Relaxed structures from a DFT study of one H2O molecule in borophosphosilicate glass with three B and two P to 14 Si (modelled as Si28B6P4O75)

They can include metastable forms, forms that only their symmetry keeps from distorting, and reference structures, such as a clean host or a free molecule. Many lattices were held, and may come from another functional. Learned potentials proposed many of the starting structures, and made any amorphous part.

A cell of the film with one added H2O (6 B, 2 H, 76 O, 4 P and 28 Si atoms), relaxed in r2SCAN+rVV10:
116
Lattice="11.6022 -0.2262 0.2442 -0.2275 11.764 -0.137 0.246 -0.1383 11.7051" pbc="T T T"
O 1.632 8.774 0.049
Si 5.847 8.525 0.09
O 8.387 1.549 0.308
O 10.048 3.548 0.318
O 4.886 9.812 0.268
O 10.741 0.395 0.479
O 5.17 7.143 0.606
O 8.227 10.83 0.822
O 2.535 3.246 0.918
Si 10.271 5.026 0.89
O 7.209 8.707 0.938
Si 9.257 0.46 1.095
O 4.903 0.634 1.226
O 0.188 5.363 1.203
O 2.669 10.61 1.402
Si 4.314 10.843 1.367
P 2.033 9.176 1.496
B 7.901 9.72 1.532
O 4.39 4.806 1.618
O 6.907 5.517 1.764
Si 5.379 6.083 1.815
P 3.056 4.077 1.987
O 9.259 5.419 2.079
O 2.898 8.193 2.15
B 0.928 5.82 2.243
O 0.646 9.354 2.217
B 8.05 5.987 2.346
O 2.148 5.247 2.539
O 9.436 0.901 2.664
O 8.281 9.614 2.833
O 5.019 10.464 2.767
O 0.488 6.816 3.063
O 7.986 7.013 3.245
O 3.368 3.29 3.304
O 5.108 6.709 3.258
Si 0.178 8.343 3.451
Si 8.622 8.383 3.817
O 10.214 8.276 3.922
O 7.383 1.046 3.999
P 8.933 0.906 4.12
Si 4.6 10.259 4.31
O 3.002 10.432 4.392
O 9.396 2.279 4.716
O 5.226 2.268 4.795
Si 3.719 2.828 4.819
Si 4.945 7.195 4.767
O 0.931 8.826 4.775
O 9.158 11.523 4.782
O 5.024 8.808 4.858
Si 6.253 1.101 5.198
O 0.216 1.95 5.201
O 5.331 11.414 5.178
O 2.781 1.622 5.33
O 3.528 6.662 5.333
O 7.966 8.601 5.278
O 1.235 5.152 5.442
Si 1.841 9.979 5.42
O 6.199 6.648 5.671
O 3.58 4.093 5.82
O 1 11.318 5.756
Si 1.38 1.158 5.995
Si 10.473 2.461 5.957
Si 2.724 5.458 6.035
O 10.649 4.071 6.08
B 11.553 5.073 6.111
Si 7.401 7.515 6.334
H 9.418 11.285 6.285
O 7.011 1.49 6.56
O 11.18 6.327 6.586
O 2.537 9.306 6.704
O 8.693 6.555 6.761
O 9.962 1.849 7.327
O 9.669 11.192 7.253
P 10.047 7.059 7.38
O 10.229 8.509 7.373
O 1.25 1.59 7.542
H 9.876 10.256 7.48
O 2.522 5.834 7.586
O 6.868 8.196 7.682
Si 6.828 1.277 8.159
Si 3.029 9.523 8.211
O 5.528 0.337 8.354
O 4.514 8.969 8.446
O 2.944 11.103 8.532
Si 9.728 0.832 8.627
O 8.107 0.566 8.8
O 5.203 6.448 8.846
O 10.083 6.424 8.812
Si 5.729 7.973 8.801
O 3.446 1.938 8.897
Si 1.842 2.207 8.914
O 6.492 2.692 8.877
O 1.577 3.785 8.918
Si 2.098 5.299 9.052
Si 4.155 0.508 9.168
O 2.011 8.763 9.196
O 10.694 -0.158 9.553
O 0.86 6.138 9.639
O 9.864 2.139 9.747
B 4.735 5.513 9.736
O 3.394 5.413 10.001
Si 11.033 6.591 10.144
O 1.148 1.498 10.18
O 6.403 8.302 10.223
Si 6.414 3.298 10.384
O 5.6 4.673 10.352
Si 1.066 9.164 10.43
O 11.272 8.145 10.514
O 0.812 10.721 10.571
Si 11.739 0.058 10.759
O 4.406 0.354 10.753
O 7.918 3.618 10.873
Si 9.195 2.646 11.102
O 5.722 2.251 11.413
O 10.266 5.924 11.374
B 5.086 1.088 11.688

A cell of the film with one added H2O (6 B, 2 H, 76 O, 4 P and 28 Si atoms), relaxed in r2SCAN+rVV10:
116
Lattice="11.6022 -0.2262 0.2442 -0.2275 11.764 -0.137 0.246 -0.1383 11.7051" pbc="T T T"
H 2.022 5.663 0.248
Si 5.804 8.457 0.197
O 0.994 9.811 0.152
O 4.908 9.776 0.439
O 2.557 3.759 0.605
O 1.576 6.397 0.734
O 5.099 7.069 0.682
O 9.661 3.49 0.759
O 7.999 10.746 0.822
Si 9.11 0.334 0.949
H 2.198 7.225 0.921
Si 10.315 4.951 0.99
O 7.161 8.561 1.081
O 5.109 0.599 1.314
O 2.711 8.41 1.406
P 1.844 9.61 1.42
Si 4.401 10.852 1.516
O 9.236 6.004 1.566
B 7.842 9.632 1.594
O 2.737 10.876 1.562
P 3.029 4.102 1.949
O 4.474 4.735 1.918
O 6.926 5.566 1.87
Si 5.393 6.074 1.945
O 11.531 4.811 2.013
B 1.022 5.87 2.115
B 8.083 6.196 2.254
O 9.422 0.81 2.488
O 0.789 9.633 2.543
O 2.147 5.117 2.722
O 3.182 2.874 2.916
O 0.718 6.997 2.939
O 8.343 9.586 2.851
O 4.989 10.421 2.945
O 5.093 6.867 3.31
O 8.065 7.008 3.348
Si 0.28 8.391 3.545
Si 8.713 8.393 3.888
P 9.056 0.79 4.012
O 7.49 0.913 4.014
O 10.302 8.273 3.951
O 5.202 2.056 4.346
O 9.494 2.211 4.546
Si 3.703 2.631 4.451
Si 4.638 10.239 4.514
O 3.045 10.338 4.681
O 9.389 11.466 4.663
Si 5.02 7.199 4.877
O 0.948 8.776 4.951
Si 6.268 1.104 5.084
O 5.103 8.804 5.063
O 2.818 1.534 5.231
O 0.269 1.896 5.232
O 3.696 4.04 5.228
O 8.049 8.6 5.348
O 5.412 11.42 5.3
O 1.323 5.171 5.475
O 3.62 6.634 5.46
O 6.288 6.623 5.721
Si 1.822 9.916 5.662
Si 10.529 2.495 5.788
O 10.718 4.097 5.79
Si 2.878 5.268 5.89
Si 1.457 1.152 6.03
B 11.616 5.077 6.039
O 1.055 11.312 5.964
Si 7.483 7.504 6.395
O 6.756 1.812 6.455
O 11.203 6.257 6.619
O 8.726 6.491 6.798
O 2.389 9.198 6.991
O 9.966 2.102 7.244
O 1.454 1.77 7.523
O 2.94 5.12 7.493
P 10.079 6.956 7.457
O 10.288 8.392 7.556
O 6.935 8.165 7.758
Si 6.656 1.553 8.05
O 5.514 0.452 8.333
Si 3.052 9.439 8.427
O 4.549 8.878 8.495
O 8.049 0.977 8.602
Si 9.575 1.482 8.674
O 3.02 11.035 8.677
O 6.295 2.891 8.895
Si 2.214 5.166 8.927
O 10.058 6.216 8.856
O 5.347 6.385 8.938
Si 5.8 7.936 8.873
Si 1.87 2.154 9.038
O 0.981 6.187 8.962
O 10.461 0.218 9.11
O 3.453 1.859 9.196
Si 4.224 0.445 9.292
O 1.613 3.717 9.287
O 2.183 8.728 9.593
O 0.217 10.493 9.679
B 4.689 5.583 9.826
O 9.763 2.577 9.869
O 3.326 5.673 9.983
Si 11.231 6.304 10.007
O 1.023 1.292 10.105
O 6.384 8.297 10.332
Si 0.84 9.195 10.345
Si 11.448 -0.042 10.359
Si 6.239 3.354 10.459
O 5.349 4.667 10.564
O 11.366 7.783 10.649
O 4.635 0.172 10.829
O 7.719 3.697 10.994
O 10.934 5.285 11.186
Si 8.988 2.755 11.292
O 5.656 2.227 11.454
O 10.731 -0.022 11.823
B 5.223 0.989 11.759
O 8.494 1.307 11.858

A cell of the film with one added H2O (6 B, 2 H, 76 O, 4 P and 28 Si atoms), relaxed in r2SCAN+rVV10:
116
Lattice="11.6022 -0.2262 0.2442 -0.2275 11.764 -0.137 0.246 -0.1383 11.7051" pbc="T T T"
Si 5.811 8.392 0.157
O 2.987 1.415 0.346
O 4.698 9.475 0.513
H 2.813 2.424 0.571
O 5.309 6.915 0.626
O 9.707 3.635 0.725
O 8.263 10.738 0.728
Si 9.301 0.364 0.928
O 2.475 3.718 0.867
Si 10.216 5.145 0.994
O 7.181 8.664 0.979
O 2.147 7.869 1.129
P 1.654 9.248 1.229
O 4.852 0.304 1.288
O 0.142 5.436 1.295
B 7.868 9.71 1.526
Si 4.257 10.584 1.579
O 2.633 10.32 1.794
O 4.441 4.817 2.004
Si 5.454 6.096 2.01
P 2.991 4.288 2.117
O 6.959 5.497 2.11
O 9.313 5.89 2.094
O 0.377 9.365 2.129
B 0.877 5.999 2.298
O 9.504 0.839 2.491
B 8.066 6.188 2.534
O 2.126 5.462 2.645
O 8.18 9.723 2.854
O 5.012 10.258 2.965
O 0.377 6.918 3.168
O 3.06 3.238 3.265
O 5.085 6.995 3.293
O 7.909 7.191 3.429
Si 0.054 8.469 3.47
Si 8.547 8.59 3.947
P 9.061 0.854 3.998
O 7.505 1.068 3.954
O 10.127 8.428 4.069
O 5.204 2.172 4.417
O 9.539 2.259 4.532
Si 4.679 10.267 4.538
O 0.946 9.035 4.65
Si 3.726 2.748 4.688
O 3.108 10.507 4.742
O 9.312 11.511 4.678
Si 5.039 7.248 4.889
Si 6.306 1.182 5.073
O 0.288 1.928 5.24
O 5.057 8.837 5.176
O 5.508 11.467 5.225
O 2.842 1.561 5.307
O 1.419 5.12 5.412
O 3.667 6.605 5.436
O 7.9 8.777 5.417
O 10.782 4.193 5.596
Si 1.827 9.988 5.576
O 3.759 4.014 5.691
B 0.109 5.345 5.685
O 6.324 6.645 5.693
Si 10.58 2.596 5.75
O 1.065 11.351 6.027
Si 1.462 1.189 6.067
Si 2.892 5.342 6.05
Si 7.508 7.533 6.383
O 6.8 1.814 6.477
O 11.354 6.297 6.55
O 8.867 6.608 6.602
O 2.313 9.01 6.767
O 10.064 2.36 7.256
P 10.203 7.046 7.315
O 10.454 8.476 7.399
O 1.441 1.861 7.54
O 2.706 5.53 7.626
O 7.013 7.995 7.835
Si 6.787 1.458 8.066
Si 3.082 9.177 8.167
O 5.795 0.225 8.349
O 4.468 8.372 8.262
O 3.292 10.767 8.301
O 8.254 0.985 8.51
Si 9.674 1.704 8.675
O 10.118 6.32 8.713
O 3.647 1.575 8.928
Si 5.812 7.714 8.871
Si 2.133 2.11 8.972
O 6.371 2.728 8.976
Si 4.399 0.144 9.146
O 5.611 6.126 9.138
O 10.68 0.554 9.158
Si 2.258 5.248 9.152
O 2.108 8.64 9.335
O 2.096 3.658 9.351
O 0.842 5.914 9.47
O 0.292 10.603 9.516
O 9.659 2.832 9.851
B 4.736 5.45 9.951
O 1.325 1.287 10.138
O 3.425 5.866 10.068
Si 11.063 6.417 10.05
Si 0.875 9.26 10.148
Si 11.629 0.07 10.349
O 6.273 8.341 10.278
O 11.318 7.935 10.523
Si 6.116 3.088 10.555
O 5.095 4.328 10.6
O 4.531 -0.181 10.7
O 7.533 3.579 11.202
Si 8.956 2.843 11.327
O 10.289 5.722 11.262
H 2.553 1.014 11.402
O 5.519 1.898 11.416
O 1.414 9.753 11.607
O 10.962 0.07 11.837
B 4.692 0.789 11.763
O 8.692 1.327 11.836

A cell of the film with one added H2O (6 B, 2 H, 76 O, 4 P and 28 Si atoms), relaxed in r2SCAN+rVV10:
116
Lattice="11.6022 -0.2262 0.2442 -0.2275 11.764 -0.137 0.246 -0.1383 11.7051" pbc="T T T"
Si 5.819 8.511 0.114
O 8.327 1.499 0.261
O 10.734 0.453 0.386
O 4.8 9.732 0.366
O 5.226 7.076 0.588
O 9.776 3.586 0.678
O 8.305 10.803 0.795
O 2.496 3.266 0.917
O 7.191 8.734 0.941
Si 10.194 5.112 0.989
Si 9.264 0.465 1.062
O 4.701 0.518 1.339
O 0.122 5.43 1.265
P 1.922 8.988 1.383
B 7.89 9.741 1.536
O 2.56 10.422 1.515
Si 4.189 10.711 1.483
O 4.329 4.826 1.691
O 6.868 5.505 1.897
Si 5.339 6.088 1.871
O 2.759 7.923 1.936
P 3.005 4.059 2.023
O 0.503 9.066 2.039
O 9.239 5.746 2.113
B 0.866 5.8 2.353
B 7.968 6.122 2.427
H 0.662 0.104 2.63
O 9.418 0.956 2.619
O 2.061 5.165 2.629
O 8.202 9.691 2.86
O 4.962 10.36 2.85
O 0.428 6.731 3.25
O 3.349 3.215 3.294
O 5.035 6.805 3.264
O 7.809 7.134 3.319
Si 0.08 8.3 3.449
O 0.418 11.528 3.396
O 10.118 8.26 3.905
Si 8.536 8.473 3.868
H 11.098 11.372 3.963
O 7.459 0.91 4.106
P 9.018 0.853 4.123
Si 4.549 10.241 4.406
O 2.966 10.483 4.449
O 5.275 2.211 4.722
O 9.421 2.238 4.749
O 0.839 8.935 4.695
O 9.41 11.494 4.693
Si 3.76 2.764 4.797
Si 4.919 7.193 4.811
O 4.948 8.798 4.984
Si 6.27 1.054 5.234
O 5.322 11.388 5.246
O 2.838 1.562 5.337
O 0.267 1.964 5.267
O 7.903 8.69 5.336
O 3.526 6.593 5.36
Si 1.767 10.016 5.426
O 1.264 5.056 5.51
O 6.197 6.652 5.678
O 3.643 4.027 5.801
Si 10.513 2.463 5.964
O 1.051 11.34 6.029
Si 1.441 1.179 6.058
O 10.638 4.072 6.066
B 11.575 5.051 6.116
Si 2.762 5.369 6.062
Si 7.401 7.526 6.345
O 6.917 1.492 6.64
O 11.212 6.31 6.553
O 2.49 9.185 6.615
O 8.711 6.557 6.668
P 10.057 7.033 7.342
O 10.034 1.885 7.379
O 10.261 8.47 7.405
O 1.368 1.802 7.556
O 2.609 5.716 7.622
O 6.879 8.131 7.734
Si 2.976 9.307 8.127
Si 6.826 1.225 8.231
O 4.386 8.585 8.382
O 5.684 0.131 8.543
O 3.062 10.874 8.517
O 10.03 6.306 8.744
O 8.229 0.655 8.774
Si 9.702 1.309 8.843
Si 5.745 7.851 8.839
O 3.596 1.717 8.884
Si 2.043 2.179 8.972
O 6.465 2.599 9.006
O 5.505 6.259 9.038
O 1.834 8.65 9.047
Si 2.18 5.335 9.132
Si 4.231 0.269 9.223
O 1.966 3.75 9.218
O 10.701 0.178 9.416
O 0.791 6.012 9.549
O 9.728 2.555 9.896
B 4.71 5.513 9.864
O 3.387 5.842 10.072
Si 10.968 6.46 10.077
O 1.282 1.425 10.183
O 6.323 8.395 10.237
Si 0.934 9.09 10.293
O 0.594 10.64 10.351
Si 6.21 3.174 10.505
O 5.19 4.396 10.454
O 11.178 8.002 10.511
Si 11.737 0.095 10.663
O 4.32 0.139 10.829
O 7.643 3.647 11.106
Si 8.992 2.793 11.326
O 10.218 5.744 11.293
O 5.603 2.054 11.495
O 1.851 8.687 11.583
B 4.942 0.909 11.777

A cell of the film with one added H2O (6 B, 2 H, 76 O, 4 P and 28 Si atoms), relaxed in r2SCAN+rVV10:
116
Lattice="11.6022 -0.2262 0.2442 -0.2275 11.764 -0.137 0.246 -0.1383 11.7051" pbc="T T T"
Si 5.858 8.556 0.103
O 1.362 8.909 0.191
O 4.871 9.833 0.233
O 10.685 0.386 0.347
O 8.381 1.586 0.261
O 10.024 3.636 0.41
O 5.16 7.169 0.579
O 2.409 3.253 0.886
Si 10.264 5.155 0.914
O 8.198 10.863 0.89
O 7.178 8.742 1.017
Si 9.243 0.483 1.054
O 4.918 0.644 1.221
O 0.139 5.559 1.267
Si 4.29 10.853 1.346
O 2.636 10.703 1.394
O 4.294 4.809 1.483
P 1.962 9.283 1.584
B 7.988 9.689 1.558
O 6.81 5.441 1.691
Si 5.299 6.058 1.753
P 2.973 4.091 1.931
O 9.166 5.511 2.025
O 2.938 8.31 2.072
B 0.956 5.988 2.288
B 7.917 5.972 2.285
O 2.12 5.253 2.53
O 0.681 9.513 2.453
O 9.459 0.984 2.602
O 5.005 10.476 2.74
O 8.603 9.46 2.752
O 0.73 7.026 3.083
O 3.358 3.291 3.228
O 5.027 6.623 3.221
O 7.761 6.98 3.19
Si 0.116 8.472 3.656
Si 8.667 8.187 3.768
O 7.372 1.176 3.925
O 10.18 7.673 3.882
P 8.905 0.952 4.047
Si 4.642 10.238 4.29
O 3.052 10.358 4.47
H 10.142 10.527 4.526
O 5.211 2.267 4.719
O 9.447 2.259 4.71
Si 3.708 2.829 4.739
Si 4.96 7.168 4.718
O 9.012 11.523 4.693
O 5.111 8.779 4.781
O 10.848 9.85 4.762
O 1.081 8.64 4.968
Si 6.253 1.129 5.141
O 5.401 11.411 5.125
O 2.794 1.599 5.244
O 0.216 1.684 5.157
O 8.007 8.539 5.209
O 3.547 6.672 5.32
O 1.27 5.103 5.391
O 6.202 6.623 5.642
Si 1.956 9.854 5.553
H 10.619 9.542 5.671
O 3.603 4.082 5.758
Si 10.553 2.303 5.929
Si 1.466 1.074 5.999
Si 2.749 5.45 5.984
O 1.213 11.235 5.997
B 11.606 4.953 6.113
O 10.779 3.885 6.15
Si 7.414 7.487 6.291
O 6.975 1.55 6.522
O 11.171 6.172 6.592
O 8.683 6.488 6.704
O 2.706 9.193 6.82
O 10.28 8.436 7.147
O 10.031 1.654 7.293
P 10.05 6.998 7.288
O 1.317 1.723 7.471
O 2.549 5.814 7.539
O 6.918 8.184 7.652
Si 6.824 1.327 8.117
Si 3.139 9.521 8.32
O 5.549 0.381 8.365
O 2.972 11.117 8.533
O 4.657 9.084 8.583
O 8.145 0.609 8.712
Si 9.67 1.149 8.775
O 10.029 6.479 8.768
Si 5.836 8.018 8.837
O 3.47 1.961 8.914
Si 1.875 2.264 8.885
O 6.573 2.725 8.897
O 5.24 6.518 8.873
O 1.615 3.834 8.96
Si 2.101 5.362 9.02
Si 4.168 0.524 9.177
O 10.634 0.003 9.395
O 2.168 8.768 9.366
O 0.828 6.186 9.535
B 4.712 5.591 9.731
O 9.779 2.425 9.774
O 3.367 5.561 9.991
O 1.102 1.545 10.101
Si 11.009 6.634 10.074
O 5.517 4.673 10.313
O 6.539 8.312 10.259
Si 6.376 3.338 10.396
O 11.266 8.191 10.399
Si 1.046 9.198 10.434
O 0.755 10.758 10.366
Si 11.701 0.094 10.631
O 4.406 0.355 10.758
O 7.838 3.724 10.977
Si 9.134 2.801 11.213
O 10.272 5.966 11.324
O 5.699 2.265 11.397
B 5.083 1.094 11.691

A cell of the film with one added H2O (6 B, 2 H, 76 O, 4 P and 28 Si atoms), relaxed in r2SCAN+rVV10:
116
Lattice="11.586 -0.1033 0.2494 -0.1051 11.793 0.2544 0.2481 0.2535 11.7058" pbc="T T T"
P 1.499 9.81 0.26
O 8.36 1.179 0.425
Si 7.253 2.377 0.413
O -0.023 9.689 0.505
Si 1.813 6.901 0.735
O 0.225 6.692 0.865
O 2.114 8.534 0.908
O 5.862 1.77 1.018
O 9.55 8.004 1.03
O 1.924 11.019 1.112
Si 5.436 10.32 1.188
O 7.033 10.633 1.229
O 7.735 3.612 1.315
B 5.956 7.669 1.323
O 5.191 8.781 1.597
O 0.134 1.012 1.656
O 9.501 5.466 1.803
Si 10.354 6.802 1.776
O 2.664 6.165 1.895
Si 1.446 0.174 2.063
O 10.005 2.883 2.339
Si 8.905 4.068 2.332
O 6.172 6.796 2.347
O 4.782 11.325 2.281
Si 5.546 0.981 2.397
O 2.625 1.204 2.36
O 9.413 0.269 2.898
Si 10.531 1.457 2.857
O 6.897 0.835 3.23
O 10.645 7.358 3.301
B 3.247 1.759 3.429
O 4.602 1.846 3.391
Si 2.708 6.245 3.52
O 0.971 10.989 3.532
O 8.262 4.269 3.795
Si 8.171 0.195 3.937
Si 5.702 7.053 3.899
O 1.395 7.164 3.906
O 4.089 6.907 4.003
O 2.532 4.818 4.213
O 11.001 1.646 4.419
O 11.261 5.162 4.409
P 11.474 6.604 4.404
O 6.096 8.527 4.388
O 2.565 2.245 4.495
O 7.795 10.478 4.676
B 1.466 10.584 4.735
O 6.505 5.999 4.803
Si 7.536 4.804 5.126
O 2.765 10.876 5.054
O 8.543 1.139 5.205
Si 2.823 3.646 5.27
Si 6.574 9.687 5.382
O 0.591 9.939 5.547
O 5.367 10.76 5.596
Si 9.997 1.637 5.693
O 11.094 7.376 5.683
O 6.715 3.581 5.786
O 4.352 3.828 5.756
B 5.481 3.152 6.146
O 8.655 5.284 6.217
Si 3.884 10.636 6.22
Si 0.317 8.568 6.354
O 9.952 3.036 6.45
O 1.797 3.61 6.522
O 10.505 0.52 6.78
O 1.703 7.925 6.801
O 7.053 9.058 6.791
O 5.404 2.021 6.904
O 3.743 9.197 6.901
Si 9.423 4.312 7.274
O 3.61 11.821 7.321
B 2.649 8.629 7.625
O 10.813 8.761 7.741
O 0.881 1.361 7.772
Si 4.356 1.29 7.882
Si 1.706 2.777 7.902
H 2.106 10.773 7.936
O 10.756 4.98 7.968
O 1.823 9.884 8.23
P 10.987 0.772 8.251
O 3.168 2.286 8.358
O 8.361 3.918 8.412
Si 7.259 9.322 8.365
O 8.699 10.022 8.624
O 3.021 7.884 8.77
O 5.799 4.46 8.889
O 1.027 6.127 8.909
Si 10.249 9.694 8.895
O 6.066 10.276 8.898
O 0.892 3.685 8.965
O 3.541 5.276 8.978
O 11.065 11.11 9.03
O 10.17 1.638 9.086
O 5.123 0.8 9.205
O 7.258 7.949 9.201
P 11.566 4.87 9.319
B 4.868 5.379 9.297
H 1.914 9.939 9.27
Si 2.542 6.51 9.405
Si 7.303 4.269 9.552
O 5.236 6.467 10.062
Si 5.889 11.388 10.06
O 7.681 5.652 10.325
O 10.506 8.932 10.301
Si 6.752 6.971 10.374
O 10.764 4.905 10.528
O 7.383 11.83 10.506
O 7.191 3.079 10.615
O 2.144 10.259 10.572
O 2.534 6.63 11.019
O 5.14 10.821 11.387
O 6.743 7.735 11.789
Si 10.356 9.458 11.815
O 9.554 10.84 11.786
Si 8.216 11.719 11.891

A cell of the film with one added H2O (6 B, 2 H, 76 O, 4 P and 28 Si atoms), relaxed in r2SCAN+rVV10:
116
Lattice="11.586 -0.1033 0.2494 -0.1051 11.793 0.2544 0.2481 0.2535 11.7058" pbc="T T T"
Si 7.55 2.326 0.352
O 8.448 0.939 0.465
Si 1.869 6.979 0.704
O 11.491 9.486 0.652
O 1.768 11.1 0.75
O 2.107 8.613 0.783
O 6.108 1.614 0.926
O 0.31 6.639 0.899
O 9.564 7.798 0.954
Si 5.332 10.255 1.211
O 6.945 10.465 1.253
B 5.897 7.653 1.402
O 7.691 3.477 1.506
O 5.054 8.718 1.634
O 0.067 0.947 1.732
O 9.631 5.275 1.742
Si 10.406 6.663 1.75
Si 1.454 0.13 1.849
O 2.759 6.283 1.869
O 2.62 1.195 2.087
Si 5.605 0.975 2.298
O 4.745 11.329 2.266
Si 8.899 4.003 2.427
O 6.159 6.823 2.452
O 9.967 2.806 2.611
O 9.366 0.196 3.036
Si 10.514 1.352 3.007
B 3.233 1.791 3.145
O 4.581 1.935 3.121
O 6.806 0.755 3.346
O 10.613 7.225 3.289
O 1.196 10.841 3.284
Si 2.725 6.268 3.498
O 8.271 4.468 3.834
O 1.386 7.15 3.886
Si 5.665 7.118 3.984
Si 8.11 0.192 4.058
O 4.053 6.954 4.091
O 2.52 2.253 4.212
O 2.56 4.822 4.155
P 11.475 6.601 4.441
O 6.018 8.612 4.447
O 11.016 1.487 4.574
O 11.284 5.169 4.625
B 1.59 10.617 4.563
O 6.457 6.093 4.931
O 7.783 10.495 4.89
O 2.846 10.969 4.961
Si 2.823 3.558 5.12
Si 7.51 4.898 5.172
O 8.498 1.204 5.278
O 0.681 10.043 5.403
Si 6.524 9.701 5.511
O 4.346 3.666 5.639
O 11.118 7.508 5.645
Si 9.96 1.639 5.8
O 6.717 3.64 5.789
O 5.35 10.791 5.767
B 5.505 3.171 6.18
O 8.625 5.357 6.276
Si 0.331 8.737 6.262
Si 3.816 10.859 6.259
O 1.817 3.471 6.397
O 9.964 3.083 6.487
O 3.673 0.352 6.934
O 1.675 8.088 6.85
O 6.96 8.954 6.88
O 10.367 0.572 6.979
O 5.497 2.198 7.132
O 3.543 9.531 7.112
Si 9.436 4.382 7.277
B 2.783 8.508 7.541
O 10.869 9 7.647
O 0.854 1.382 7.825
Si 1.708 2.783 7.852
O 10.784 5.124 7.885
Si 4.349 1.415 7.951
P 10.985 0.798 8.393
O 3.152 2.401 8.437
Si 7.229 9.286 8.436
O 8.475 3.979 8.5
O 3.187 7.835 8.648
O 8.666 10.027 8.603
O 1.164 6.2 8.743
O 0.869 3.772 8.84
O 5.887 4.503 8.885
Si 10.22 9.731 8.897
O 6.009 10.214 8.944
O 3.618 5.269 8.984
O 5.022 0.735 9.235
P 11.655 5.015 9.177
O 11.024 11.139 9.172
O 10.249 1.689 9.288
B 4.943 5.381 9.324
O 7.308 7.942 9.321
Si 2.643 6.517 9.38
Si 7.349 4.254 9.612
O 5.272 6.451 10.127
Si 5.791 11.331 10.098
O 10.448 8.801 10.2
O 1.922 10.058 10.267
O 10.914 5.173 10.427
O 7.71 5.623 10.439
Si 6.786 6.95 10.477
O 7.16 3.032 10.619
O 7.286 11.759 10.552
H 9.933 2.583 10.714
O 2.55 6.682 10.97
H 9.939 4.11 11.121
O 9.583 3.218 11.381
O 5.033 10.739 11.406
Si 10.308 9.279 11.737
P 1.65 10.041 11.695
O 9.403 10.587 11.719
O 6.726 7.708 11.889
Si 8.132 11.542 11.921

A cell of the film with one added H2O (6 B, 2 H, 76 O, 4 P and 28 Si atoms), relaxed in r2SCAN+rVV10:
116
Lattice="11.586 -0.1033 0.2494 -0.1051 11.793 0.2544 0.2481 0.2535 11.7058" pbc="T T T"
Si 7.282 2.361 0.445
O 8.378 1.154 0.464
O 0.986 4.023 0.465
O -0.041 9.678 0.455
H 0.942 3.086 0.694
Si 1.848 6.99 0.735
O 0.259 6.776 0.861
O 2.133 8.626 0.85
O 1.865 11.104 0.865
O 5.887 1.75 1.033
O 9.543 7.981 1.054
Si 5.414 10.299 1.207
O 7.765 3.597 1.347
O 7.009 10.623 1.258
B 5.944 7.646 1.365
O 5.178 8.76 1.62
O 0.102 0.984 1.674
O 9.593 5.416 1.777
Si 10.387 6.795 1.779
Si 1.452 0.126 1.928
O 2.716 6.298 1.91
O 2.607 1.184 2.252
O 4.762 11.311 2.295
Si 5.533 0.966 2.405
O 9.995 2.849 2.426
Si 8.934 4.066 2.359
O 6.146 6.785 2.404
Si 10.522 1.411 2.915
O 9.385 0.242 2.961
O 6.859 0.828 3.285
B 3.195 1.751 3.336
O 10.642 7.307 3.326
O 4.552 1.837 3.351
O 1.076 10.875 3.378
Si 2.715 6.269 3.528
O 8.271 4.358 3.796
Si 5.686 7.075 3.949
Si 8.14 0.21 4.001
O 1.387 7.152 3.96
O 4.074 6.928 4.092
O 2.547 4.819 4.174
O 2.487 2.251 4.378
P 11.468 6.59 4.448
O 6.071 8.561 4.413
O 11.013 1.578 4.473
O 11.258 5.151 4.526
B 1.494 10.589 4.642
O 7.756 10.51 4.787
O 6.501 6.044 4.87
O 2.754 10.938 5.037
Si 7.537 4.84 5.141
O 8.533 1.185 5.24
Si 2.81 3.611 5.2
Si 6.522 9.7 5.445
O 0.601 9.966 5.463
Si 10 1.635 5.742
O 4.345 3.741 5.684
O 11.079 7.413 5.702
O 5.3 10.745 5.672
O 6.716 3.6 5.762
B 5.495 3.155 6.153
O 8.656 5.296 6.241
Si 0.292 8.643 6.316
Si 3.799 10.761 6.273
O 9.99 3.052 6.473
O 1.812 3.582 6.476
O 10.466 0.523 6.849
O 1.659 7.996 6.842
O 6.984 9.024 6.839
O 3.707 0.192 7.038
O 5.465 2.112 7.025
O 3.588 9.372 7.048
Si 9.433 4.323 7.285
B 2.779 8.397 7.521
O 10.863 8.86 7.745
O 0.887 1.372 7.761
Si 4.363 1.366 7.937
Si 1.716 2.779 7.876
O 10.742 5.037 7.99
P 11.01 0.781 8.302
O 3.173 2.364 8.399
O 8.385 3.909 8.428
Si 7.244 9.338 8.399
O 8.691 10.048 8.591
O 3.13 7.748 8.652
O 0.88 3.698 8.912
O 5.826 4.435 8.935
O 1.057 6.131 8.922
Si 10.234 9.729 8.919
O 6.052 10.3 8.916
O 3.561 5.212 9.062
O 11.083 11.118 9.081
O 10.219 1.653 9.157
O 5.092 0.816 9.257
P 11.586 4.88 9.307
O 7.263 7.987 9.27
B 4.894 5.34 9.357
Si 2.576 6.461 9.443
Si 7.337 4.261 9.579
O 5.261 6.447 10.091
Si 5.859 11.397 10.09
O 7.716 5.658 10.329
O 10.41 8.9 10.294
O 2.003 10.116 10.345
Si 6.771 6.966 10.412
O 10.813 4.896 10.544
O 7.354 11.837 10.544
O 7.246 3.077 10.647
O 2.582 6.743 11.012
O 5.118 10.797 11.406
H 0.412 4.452 11.671
O 6.751 7.692 11.845
Si 10.335 9.431 11.816
P 1.717 10.071 11.769
O 9.518 10.807 11.797
Si 8.198 11.701 11.92
